Relaxed structures from a DFT study of these cases:
- Sn on Zn's site with added H near the interface of amorphous Al2O3 on amorphous InGaZn4O7
- Sn on Zn's site near the interface of amorphous Al2O3 on amorphous InGaZn4O7

They can include metastable forms and reference structures, such as a clean host or a free molecule. Learned potentials proposed many of the starting structures, and made any amorphous part.

A periodic cell (Al52Ga11HIn11O155SnZn43, charge +3), relaxed in r2SCAN:
274
Lattice="11 0 0 0 11 0 0 0 25.5228" pbc="T T T"
O 2.167 0.296 0.013
Al 3.602 1.33 0.008
Zn 0.541 1.331 0.092
Zn 3.577 4.318 0.072
Zn 2.446 6.789 0.099
O 5.528 3.895 0.162
O 8.525 7.732 0.211
Zn 5.045 8.65 0.338
Al 10.65 4.594 0.354
Zn 10.504 7.895 0.401
Ga 6.635 0.501 0.474
In 7.496 5.805 0.62
O 6.97 9.729 0.575
O 3.164 8.754 0.766
Zn 8.616 2.321 1.362
O 2.965 5.567 1.435
O 5.964 7.196 1.397
O 3.948 1.877 1.673
O 10.42 1.569 1.768
O 7.753 3.977 2.048
O 6.857 1.366 2.093
In 7.639 8.451 2.111
In 5.708 3.182 2.237
O 10.784 4.469 2.166
Zn 4.448 6.476 2.334
O 0.745 7.608 2.299
Zn 1.308 5.729 2.512
Zn 2.317 8.796 2.565
Zn 10.636 10.842 2.558
O 8.553 6.603 2.69
O 9.461 9.372 2.904
O 1.646 10.642 2.913
Ga 3.034 0.93 2.965
Zn 0.315 2.745 3.14
O 4.909 4.861 3.299
Zn 10.191 7.558 3.416
In 8.924 4.755 3.631
O 3.756 7.829 3.599
O 6.882 9.586 3.682
Zn 6.295 0.614 3.791
O 2.135 2.356 3.816
O 4.361 10.956 3.805
Zn 5.162 8.971 4.334
O 5.416 2.487 4.405
O 1.926 5.365 4.399
Ga 8.648 10.057 4.544
In 3.462 3.791 4.599
O 10.274 0.233 4.663
O 10.188 3.33 4.75
Zn 5.798 5.755 4.795
Zn 1.035 10.531 4.826
O 10.013 6.323 5.042
Zn 2.694 7.055 5.038
O 7.705 0.52 5.227
O 7.6 4.972 5.318
O 1.399 8.644 5.324
O 6.453 7.406 5.499
Zn 4.349 0.531 5.653
O 9.044 8.662 5.69
Zn 9.452 1.648 5.829
In 0.394 4.793 5.764
Ga 8.212 6.862 5.88
O 4.633 4.711 6.039
O 2.382 0.222 6.142
In 6.384 3.26 6.202
O 4.577 9.547 6.164
In 10.775 7.984 6.636
O 1.843 3.548 6.688
O 3.196 7.355 6.913
Sn 2.703 9.326 6.948
O 5.33 1.425 7.016
Zn 1.495 1.654 7.002
Zn 7.067 0.32 7.082
Zn 5.77 8.285 7.14
O 8.027 2.185 7.222
O 0.502 6.139 7.439
O 10.684 1.434 7.579
O 8.743 7 7.722
Zn 4.664 5.335 7.876
O 0.894 9.283 7.882
O 6.803 9.723 8.099
O 6.208 4.128 8.174
Zn 2.178 6.645 8.383
O 5.665 6.894 8.491
Zn 4.283 1.291 8.597
Zn 9.777 2.819 8.616
Ga 2.02 3.766 8.555
H 4.615 9.845 8.6
O 3.708 10.199 8.698
Zn 0.12 10.873 8.718
Zn 7.325 5.701 8.821
O 2.554 2.023 8.915
Zn 7.016 2.586 8.951
Zn 10.207 5.732 8.965
O 3.17 5.054 9.126
In 8.232 8.65 9.168
O 8.773 4.442 9.285
O 0.413 3.966 9.41
O 9.542 10.189 9.67
O 5.674 1.444 9.993
O 2.467 7.598 9.973
O 8.579 2.072 10.11
O 10.48 7.122 10.27
O 1.238 10.958 10.343
O 7.554 7.129 10.395
Zn 5.543 7.326 10.381
In 2.788 9.525 10.734
Ga 8.626 0.402 10.834
Zn 5.543 10.635 10.932
In 2.187 1.701 11.072
Ga 1.082 7.218 11.127
Ga 8.452 3.706 11.155
Zn 3.464 5.175 11.21
O 4.753 8.882 11.236
O 6.622 3.97 11.299
O 7.325 10.237 11.308
Ga 5.397 2.601 11.434
Zn 0.426 4.39 11.381
O 3.685 3.233 11.486
Zn 10.769 9.947 11.473
O 3.693 0.279 11.721
Zn 8.997 6.972 11.721
O 9.626 4.964 11.827
O 4.966 6.183 11.911
O 1.71 5.736 12.086
O 1.211 8.796 12.066
O 9.797 0.432 12.216
O 0.705 2.655 12.154
O 9.465 8.663 12.631
Zn 6.479 5.348 12.782
O 8.438 2.649 12.867
Zn 4.752 7.823 13.023
O 5.675 1.607 13.082
Zn 7.846 9.585 13.101
Ga 10.173 2.007 13.17
Al 4.158 0.541 13.42
O 8.016 6.266 13.585
Zn 9.682 5.315 13.805
Zn 0.023 8.577 13.759
O 3.016 7.54 13.876
O 3.139 1.698 14.093
Ga 7.114 2.441 14.129
Zn 4.287 3.29 14.09
Al 2.013 6.075 14.068
O 6.357 8.346 14.086
Zn 1.526 2.735 14.177
O 2.704 4.428 14.245
O 0.224 6.665 14.238
O 6.162 4.08 14.305
O 4.237 9.998 14.318
O 0.2 1.256 14.435
O 10.493 3.724 14.391
O 7.212 10.667 14.588
O 1.254 9.647 14.828
Al 7.572 7.321 14.977
Al 2.865 8.929 14.952
Al 5.797 9.778 15.262
Al 0.36 0 15.57
O 7.798 1.906 15.756
O 9.064 7.821 15.815
O 9.703 10.412 15.936
Al 8.132 0.199 15.979
O 4.327 5.673 16.007
O 1.82 6.017 16.001
O 4.559 3.21 16.123
Al 10.725 3.757 16.124
Al 5.889 4.786 16.058
Al 0.177 6.71 16.079
Al 2.943 4.424 16.168
O 6.787 6.386 16.208
O 1.467 3.247 16.265
O 5.319 0.164 16.539
O 10.092 5.409 16.585
O 3.195 8.429 16.591
O 6.411 8.916 16.689
O 7.383 4.158 16.968
Al 9.72 8.965 16.972
O 0.886 0.523 17.08
Al 4.82 1.779 17.124
O 0.33 8.206 17.062
O 9.823 2.849 17.259
Al 3.497 6.485 17.411
Al 7.936 2.528 17.546
Al 1.587 1.99 17.552
Al 8.542 5.359 17.552
O 7.728 0.059 17.721
Al 6.407 7.465 17.793
Al 1.924 8.665 17.833
O 3.263 1.537 17.941
O 3.059 4.714 17.941
Al 6.079 10.258 17.977
O 6.141 2.354 18.205
O 5.011 6.553 18.428
O 7.771 6.605 18.554
O 2.402 7.197 18.619
O 9.453 9.438 18.665
O 1.066 2.936 18.942
O 2.213 10.041 18.851
O 8.753 1.916 19.131
Al 10.172 3.074 19.126
O 9.154 4.579 19.102
O 5.951 8.826 19.062
O 5.08 0.151 19.312
Al 8.93 0.153 19.251
Al 3.315 0.355 19.265
Al 2.483 4.178 19.494
Al 5.72 3.103 19.729
O 3.915 3.097 20.12
O 6.432 4.697 20.06
O 1.107 5.295 20.063
Al 5.165 5.933 20.077
O 0.704 8.414 20.146
Al 9.977 8.51 20.063
Al 8.159 5.627 20.153
O 10.659 0.257 20.269
Al 1.987 6.961 20.324
Al 1.165 10.146 20.422
O 9.312 6.998 20.47
O 3.544 5.578 20.641
Al 5.006 8.649 20.555
O 7.737 10.792 20.557
Al 6.09 0.344 20.85
O 2.426 0.431 20.806
O 10.505 3.041 20.97
O 3.275 8.34 20.967
O 5.891 2.067 21.157
O 5.816 7.166 21.19
Al 0.536 4.386 21.429
O 5.263 9.993 21.648
Al 10.721 1.432 21.678
O 9.505 9.185 21.659
Al 4.249 2.618 21.853
O 8.345 5.552 22.029
O 2.141 3.789 22.077
O 1.789 6.635 22.139
Al 8.995 7.301 22.19
Al 8.377 10.475 22.232
O 0.932 10.064 22.379
O 9.213 1.117 22.526
Al 3.256 5.345 22.504
Al 2.327 0.316 22.593
Al 2.927 8.09 22.725
O 3.937 1.149 22.799
O 4.678 4.081 22.819
O 6.812 0.316 23
O 1.036 1.61 22.977
O 10.764 4.834 22.985
O 7.603 7.936 23.012
Al 5.935 7.233 23.07
O 4.163 6.851 23.179
Al 8.933 4.584 23.336
O 10.378 7.498 23.319
O 7.533 3.384 23.394
Al 10.583 9.319 23.378
Al 5.048 10.563 23.373
Al 7.872 1.663 23.527
O 3.235 9.843 23.501
Al 0.756 6.369 23.648
Al 1.613 3.277 23.776
O 8.937 9.944 23.913
Al 6.019 4.219 23.97
O 2.282 5.128 24.128
O 5.733 8.873 24.085
O 6.488 5.886 24.196
O 1.87 7.888 24.195
Al 7.679 8.876 24.558
O 2.982 2.726 24.759
Al 2.088 9.55 25.018
O 5.029 0.394 25.087
O 0.375 3.188 25.115
O 9.047 4.751 25.129
O 0.26 9.552 25.127
O 8.003 1.478 25.257
O 0.353 6.161 25.477

A periodic cell (Al52Ga11HIn11O155SnZn43, charge +3), relaxed in r2SCAN:
274
Lattice="11 0 0 0 11 0 0 0 25.5228" pbc="T T T"
O 2.164 0.273 0.052
Zn 0.525 1.292 0.111
Al 3.599 1.307 0.057
Zn 3.573 4.329 0.066
O 5.513 3.865 0.18
Zn 2.383 6.802 0.164
O 8.533 7.715 0.205
Al 10.653 4.562 0.345
Zn 10.514 7.878 0.426
Zn 5.071 8.623 0.363
Ga 6.635 0.479 0.498
In 7.51 5.799 0.632
O 6.977 9.706 0.591
O 3.188 8.757 0.766
Zn 8.604 2.305 1.385
O 2.968 5.563 1.449
O 5.974 7.17 1.443
O 3.939 1.814 1.733
O 10.41 1.546 1.79
O 6.846 1.345 2.119
O 7.73 3.973 2.052
O 0.775 7.594 2.144
In 7.679 8.43 2.125
O 10.797 4.442 2.156
In 5.686 3.161 2.259
Zn 4.427 6.487 2.373
Zn 1.294 5.718 2.508
Zn 2.307 8.815 2.53
O 8.648 6.626 2.692
Zn 10.649 10.866 2.683
O 9.457 9.38 2.926
Ga 3.015 0.884 3.03
O 1.635 10.608 3.027
Zn 0.311 2.724 3.137
O 4.846 4.832 3.312
Zn 10.357 7.65 3.495
In 8.926 4.766 3.605
O 3.742 7.873 3.636
O 6.857 9.557 3.681
Zn 6.265 0.565 3.804
O 2.115 2.32 3.873
O 4.322 10.895 3.915
O 5.393 2.445 4.41
O 1.902 5.415 4.409
Zn 5.193 8.905 4.429
In 3.399 3.807 4.62
Ga 8.618 10.015 4.561
O 10.276 0.159 4.737
O 10.153 3.294 4.717
Zn 5.699 5.718 4.814
O 0.822 8.369 4.896
Zn 2.466 7.267 4.976
Zn 1.011 10.317 4.984
O 9.919 6.227 5.07
O 7.674 0.473 5.265
O 7.52 4.949 5.261
O 6.321 7.368 5.546
Zn 4.278 0.608 5.681
In 0.361 4.751 5.719
O 8.845 8.599 5.72
Zn 9.43 1.603 5.818
Ga 8.111 6.785 5.818
O 4.605 4.65 6.073
In 6.405 3.202 6.176
O 2.395 0.012 6.302
O 5.192 9.8 6.378
O 1.851 3.516 6.609
In 10.625 7.864 6.555
O 3.05 7.819 6.772
Zn 1.52 1.614 6.936
Zn 6.942 0.145 7.05
O 5.316 1.454 7.043
O 8.054 2.179 7.213
H 4.758 10.014 7.233
Zn 5.928 8.192 7.316
O 0.56 6.123 7.385
O 10.697 1.525 7.512
O 0.425 9.495 7.593
O 8.68 6.888 7.675
Sn 2.404 9.447 7.724
Zn 4.717 5.137 7.927
Zn 2.369 6.589 8.114
O 6.277 4.061 8.169
O 6.918 9.678 8.428
Zn 9.692 2.844 8.54
Ga 1.976 3.781 8.477
O 5.586 6.782 8.536
Zn 4.263 1.277 8.641
Zn 10.895 0.036 8.722
Zn 7.319 5.657 8.833
O 3.845 10.299 8.797
O 2.542 2.072 8.869
Zn 7.014 2.46 8.918
Zn 10.224 5.678 8.877
O 3.133 5.091 9.036
In 8.546 8.5 9.208
O 0.362 3.963 9.302
O 8.774 4.455 9.309
O 2.206 8.094 9.401
O 9.513 10.237 9.801
O 5.716 1.368 9.959
O 10.335 7.271 10.014
O 8.603 2.078 10.125
Zn 5.867 10.232 10.153
O 1.24 10.972 10.199
O 7.556 7.11 10.41
Zn 5.58 7.242 10.417
Ga 1.022 7.381 10.717
In 2.917 9.649 10.826
Ga 8.579 0.449 10.957
In 2.151 1.74 11.005
Ga 8.456 3.726 11.139
Zn 3.482 5.13 11.249
O 4.804 8.85 11.188
O 6.618 3.938 11.316
Zn 0.432 4.435 11.273
Ga 5.431 2.499 11.411
O 3.729 3.215 11.423
O 1.699 5.867 11.492
Zn 10.836 10.049 11.455
O 7.218 10.417 11.487
O 3.553 0.374 11.798
O 9.648 5.019 11.798
Zn 8.958 6.964 11.771
O 1.252 8.773 11.901
O 4.966 6.167 11.964
O 0.725 2.734 12.131
O 9.851 0.475 12.258
O 9.509 8.655 12.604
Zn 6.502 5.316 12.797
O 8.471 2.694 12.875
Zn 4.818 7.863 13.022
O 5.684 1.665 13.12
Zn 7.863 9.582 13.11
Ga 10.213 2.069 13.185
Al 4.188 0.59 13.418
O 8.057 6.253 13.608
Zn 0.14 8.52 13.636
Zn 9.758 5.326 13.782
O 3.071 7.595 13.9
Ga 7.14 2.46 14.133
Zn 4.326 3.331 14.096
O 6.411 8.349 14.101
O 3.213 1.74 14.205
Zn 1.585 2.752 14.162
O 2.711 4.497 14.223
O 6.186 4.104 14.343
O 0.347 6.653 14.263
O 4.292 10.032 14.304
O 0.255 1.294 14.428
O 10.528 3.739 14.405
Al 2.155 6.171 14.365
O 7.25 10.677 14.609
O 1.28 9.668 14.732
Al 7.616 7.317 14.999
Al 2.909 9.016 14.953
Al 5.839 9.796 15.273
Al 0.385 10.998 15.523
O 7.823 1.926 15.763
O 9.142 7.779 15.84
O 9.728 10.421 15.926
Al 8.162 0.22 15.988
O 4.311 5.672 16.016
Al 10.758 3.758 16.138
Al 5.909 4.805 16.083
O 1.842 6.064 16.148
Al 0.144 6.754 16.107
O 4.583 3.23 16.161
Al 3.003 4.357 16.24
O 6.777 6.406 16.209
O 1.506 3.25 16.276
O 5.345 0.163 16.555
O 10.126 5.402 16.608
O 3.209 8.507 16.586
O 6.465 8.924 16.699
O 0.942 0.492 17.035
O 7.408 4.173 16.986
Al 9.748 8.991 16.979
Al 4.842 1.773 17.137
O 0.364 8.254 17.065
O 9.853 2.845 17.268
Al 3.487 6.453 17.453
Al 1.605 1.963 17.553
Al 7.954 2.534 17.559
Al 8.582 5.348 17.583
O 7.755 0.072 17.729
Al 6.419 7.466 17.801
Al 1.957 8.695 17.838
O 3.285 1.534 17.951
O 3.095 4.691 17.992
Al 6.106 10.261 17.993
O 6.162 2.355 18.212
O 5.028 6.535 18.429
O 7.785 6.597 18.557
O 2.429 7.225 18.636
O 9.463 9.439 18.673
O 1.086 2.91 18.946
O 2.229 10.056 18.877
O 8.77 1.92 19.14
Al 10.198 3.064 19.142
O 9.179 4.573 19.124
O 5.946 8.82 19.063
O 5.104 0.156 19.33
Al 8.946 0.156 19.268
Al 3.337 0.365 19.29
Al 2.505 4.153 19.542
Al 5.741 3.088 19.746
O 3.936 3.064 20.142
O 6.447 4.687 20.066
O 1.119 5.284 20.067
Al 5.176 5.92 20.084
Al 9.985 8.506 20.073
Al 8.167 5.62 20.168
O 0.712 8.41 20.156
O 10.669 0.255 20.276
Al 1.99 6.96 20.335
Al 1.179 10.142 20.439
O 9.317 6.993 20.476
O 3.558 5.553 20.65
Al 5.011 8.639 20.567
O 7.75 10.787 20.566
O 2.438 0.434 20.823
Al 6.107 0.334 20.88
O 10.525 3.027 20.98
O 3.283 8.327 20.984
O 5.922 2.06 21.175
O 5.828 7.155 21.192
Al 0.541 4.382 21.441
Al 10.736 1.421 21.695
O 9.511 9.18 21.665
O 5.272 9.979 21.661
Al 4.28 2.596 21.873
O 8.346 5.543 22.036
O 2.144 3.773 22.076
O 1.8 6.617 22.146
Al 9.004 7.292 22.198
Al 8.389 10.468 22.244
O 0.939 10.057 22.379
O 9.223 1.11 22.541
Al 3.264 5.325 22.517
Al 2.342 0.304 22.605
Al 2.94 8.068 22.743
O 3.957 1.131 22.811
O 4.685 4.062 22.837
O 6.819 0.304 23.006
O 1.053 1.593 22.988
O 10.758 4.826 22.986
O 7.609 7.921 23.019
Al 5.945 7.214 23.08
O 4.176 6.828 23.18
Al 8.931 4.571 23.344
O 10.393 7.489 23.311
O 7.533 3.369 23.406
Al 10.593 9.306 23.385
Al 5.053 10.548 23.393
Al 7.879 1.649 23.546
O 3.239 9.831 23.512
Al 0.76 6.35 23.652
Al 1.63 3.249 23.79
O 8.942 9.932 23.92
Al 6.021 4.198 23.997
O 2.288 5.096 24.131
O 5.738 8.856 24.098
O 6.491 5.867 24.215
O 1.884 7.866 24.209
Al 7.686 8.862 24.565
O 2.989 2.701 24.794
Al 2.095 9.537 25.023
O 5.03 0.381 25.108
O 0.371 3.15 25.112
O 9.043 4.721 25.137
O 0.27 9.541 25.113
O 7.998 1.462 25.276
O 0.343 6.124 25.452

A periodic cell (Al52Ga11HIn11O155SnZn43, charge +3), relaxed in r2SCAN:
274
Lattice="11 0 0 0 11 0 0 0 25.5228" pbc="T T T"
O 2.166 0.289 0.011
Al 3.602 1.322 0.013
Zn 0.543 1.327 0.094
Zn 3.575 4.311 0.073
Zn 2.45 6.78 0.091
O 5.524 3.883 0.156
O 8.53 7.727 0.221
Zn 5.042 8.652 0.332
Al 10.648 4.59 0.351
Zn 10.509 7.893 0.418
Ga 6.636 0.495 0.478
In 7.5 5.805 0.622
O 6.97 9.723 0.573
O 3.16 8.746 0.768
Zn 8.619 2.306 1.368
O 2.956 5.561 1.434
O 5.96 7.198 1.389
O 3.947 1.857 1.679
O 10.423 1.558 1.767
O 7.757 3.97 2.042
O 6.864 1.349 2.1
In 7.628 8.451 2.116
In 5.717 3.172 2.22
O 10.776 4.465 2.162
Zn 4.44 6.482 2.321
O 0.719 7.606 2.306
Zn 1.293 5.73 2.502
Zn 2.305 8.784 2.565
Zn 10.631 10.834 2.566
O 8.526 6.595 2.714
O 9.444 9.371 2.901
O 1.638 10.627 2.924
Ga 3.029 0.915 2.976
Zn 0.313 2.743 3.131
O 4.923 4.871 3.272
Zn 10.166 7.557 3.434
In 8.902 4.741 3.644
O 3.741 7.816 3.6
O 6.867 9.582 3.691
Zn 6.272 0.62 3.809
O 2.131 2.351 3.808
O 4.35 10.944 3.828
Zn 5.151 8.954 4.337
O 5.421 2.501 4.351
O 1.916 5.349 4.384
In 3.471 3.794 4.542
Ga 8.631 10.058 4.546
O 10.261 0.212 4.667
O 10.174 3.314 4.736
Zn 5.804 5.748 4.78
Zn 1.014 10.489 4.838
Zn 2.692 7.03 5.042
O 9.988 6.293 5.051
O 7.698 0.522 5.246
O 1.38 8.598 5.342
O 7.58 4.939 5.358
O 6.446 7.387 5.525
Zn 4.293 0.441 5.698
In 0.384 4.774 5.747
O 9.039 8.637 5.658
Zn 9.467 1.641 5.834
Ga 8.202 6.853 5.893
O 4.627 4.709 6.004
O 2.343 0.158 6.149
In 6.349 3.206 6.175
O 4.555 9.475 6.17
In 10.746 7.957 6.646
O 1.81 3.543 6.695
O 3.179 7.281 6.929
O 5.323 1.371 6.955
Sn 2.683 9.266 6.978
Zn 7.041 0.328 7.1
Zn 1.589 1.629 7.059
O 8.045 2.22 7.226
Zn 5.775 8.275 7.17
O 0.464 6.103 7.448
O 10.732 1.42 7.566
O 8.743 7.037 7.743
Zn 4.585 5.343 7.832
O 0.86 9.22 7.908
O 6.802 9.714 8.108
O 5.773 3.768 8.236
Zn 2.107 6.667 8.409
Ga 1.937 3.815 8.546
O 5.693 6.8 8.493
H 4.538 10.063 8.505
Zn 4.545 2.133 8.553
Zn 9.847 2.787 8.629
O 3.582 10.061 8.682
Zn 0.146 10.855 8.7
O 2.642 2.121 8.895
Zn 7.334 5.825 8.9
Zn 7.196 2.731 8.976
Zn 10.145 5.729 8.963
O 3.107 5.074 9.135
O 8.614 4.451 9.233
In 8.246 8.722 9.218
O 0.326 3.975 9.412
O 9.563 10.243 9.687
O 5.76 1.483 10.011
O 2.47 7.581 10.005
O 8.696 2.118 10.159
O 10.467 7.113 10.272
O 1.248 10.993 10.33
O 7.54 7.205 10.43
Zn 5.513 7.349 10.377
In 2.803 9.537 10.701
Zn 5.545 10.667 10.822
Ga 8.641 0.434 10.864
In 2.252 1.713 11.029
Ga 1.068 7.23 11.14
Ga 8.455 3.711 11.226
Zn 3.463 5.189 11.203
O 4.772 8.912 11.223
O 6.639 4.002 11.329
O 7.331 10.261 11.283
Zn 0.439 4.381 11.411
Ga 5.443 2.604 11.456
O 3.728 3.249 11.484
Zn 10.806 10.007 11.487
O 3.712 0.289 11.713
Zn 8.998 7 11.741
O 9.635 4.979 11.807
O 4.96 6.204 11.91
O 0.742 2.639 12.139
O 1.702 5.74 12.092
O 1.215 8.819 12.056
O 9.791 0.437 12.265
O 9.468 8.688 12.632
Zn 6.464 5.38 12.802
O 8.454 2.659 12.897
Zn 4.751 7.859 13.012
O 5.698 1.617 13.102
Zn 7.838 9.604 13.086
Ga 10.202 2.021 13.183
Al 4.18 0.539 13.408
O 8.028 6.279 13.582
Zn 9.695 5.335 13.806
Zn 0.027 8.598 13.755
O 3.018 7.547 13.871
O 3.171 1.693 14.107
Zn 4.304 3.292 14.093
Al 2.019 6.079 14.064
O 6.367 8.354 14.08
Ga 7.121 2.45 14.153
Zn 1.564 2.728 14.168
O 2.72 4.432 14.239
O 0.228 6.683 14.229
O 6.175 4.095 14.313
O 4.247 9.996 14.312
O 10.517 3.742 14.373
O 0.221 1.277 14.456
O 7.219 10.671 14.591
O 1.262 9.658 14.828
Al 7.579 7.334 14.978
Al 2.871 8.934 14.95
Al 5.804 9.782 15.262
Al 0.37 0.008 15.578
O 7.808 1.906 15.769
O 9.073 7.827 15.817
O 9.713 10.418 15.938
Al 8.138 0.198 15.984
O 4.332 5.681 16.007
O 1.818 6.015 15.989
O 4.574 3.219 16.128
Al 10.742 3.762 16.111
Al 5.894 4.794 16.063
Al 0.181 6.719 16.071
Al 2.95 4.431 16.164
O 6.794 6.392 16.204
O 1.482 3.249 16.259
O 5.327 0.166 16.539
O 10.098 5.413 16.571
O 3.2 8.43 16.589
O 6.413 8.915 16.687
O 7.391 4.164 16.968
Al 9.73 8.97 16.974
O 0.893 0.525 17.091
Al 4.831 1.782 17.124
O 0.339 8.21 17.059
O 9.836 2.861 17.25
Al 3.508 6.489 17.415
Al 1.599 1.994 17.549
Al 7.948 2.538 17.548
Al 8.554 5.361 17.548
O 7.734 0.047 17.724
Al 6.416 7.466 17.793
Al 1.931 8.667 17.832
O 3.273 1.538 17.94
O 3.063 4.72 17.938
Al 6.084 10.257 17.978
O 6.153 2.354 18.206
O 5.022 6.55 18.428
O 7.781 6.605 18.551
O 2.409 7.198 18.618
O 9.463 9.437 18.667
O 1.078 2.939 18.938
O 2.222 10.04 18.852
O 8.769 1.914 19.119
Al 10.187 3.075 19.12
O 9.163 4.578 19.097
O 5.956 8.824 19.061
O 5.087 0.151 19.312
Al 8.937 0.151 19.251
Al 3.321 0.356 19.265
Al 2.491 4.181 19.492
Al 5.726 3.102 19.73
O 3.921 3.096 20.117
O 6.44 4.697 20.058
O 1.113 5.295 20.061
Al 5.172 5.931 20.078
O 0.71 8.413 20.147
Al 9.983 8.508 20.065
Al 8.167 5.625 20.15
O 10.664 0.255 20.271
Al 1.992 6.96 20.324
Al 1.171 10.145 20.422
O 9.318 6.995 20.469
O 3.55 5.577 20.639
Al 5.011 8.648 20.556
O 7.744 10.795 20.557
O 2.431 0.43 20.806
Al 6.096 0.344 20.852
O 10.513 3.039 20.965
O 3.28 8.337 20.967
O 5.895 2.066 21.157
O 5.821 7.165 21.191
Al 0.542 4.384 21.427
O 5.267 9.992 21.646
Al 10.725 1.431 21.677
O 9.506 9.182 21.659
Al 4.25 2.616 21.851
O 8.348 5.548 22.025
O 2.146 3.784 22.075
O 1.794 6.63 22.138
Al 8.998 7.297 22.19
Al 8.383 10.475 22.233
O 0.935 10.06 22.38
O 9.217 1.116 22.527
Al 3.259 5.342 22.503
Al 2.331 0.313 22.594
Al 2.93 8.087 22.725
O 3.941 1.147 22.798
O 4.68 4.079 22.816
O 6.815 0.315 22.997
O 1.039 1.607 22.974
O 10.767 4.83 22.982
O 7.608 7.926 23.019
Al 5.938 7.229 23.072
O 4.166 6.847 23.18
Al 8.936 4.581 23.334
O 10.382 7.494 23.315
O 7.536 3.381 23.392
Al 10.586 9.313 23.381
Al 5.051 10.56 23.373
Al 7.875 1.66 23.529
O 3.239 9.839 23.501
Al 0.756 6.366 23.646
Al 1.615 3.272 23.775
O 8.939 9.94 23.914
Al 6.021 4.214 23.968
O 2.285 5.123 24.127
O 5.735 8.87 24.081
O 6.487 5.881 24.199
O 1.872 7.884 24.192
Al 7.685 8.87 24.561
O 2.981 2.718 24.763
Al 2.087 9.544 25.018
O 5.031 0.388 25.087
O 0.374 3.184 25.112
O 9.047 4.752 25.124
O 0.261 9.544 25.127
O 8.001 1.476 25.258
O 0.355 6.157 25.476
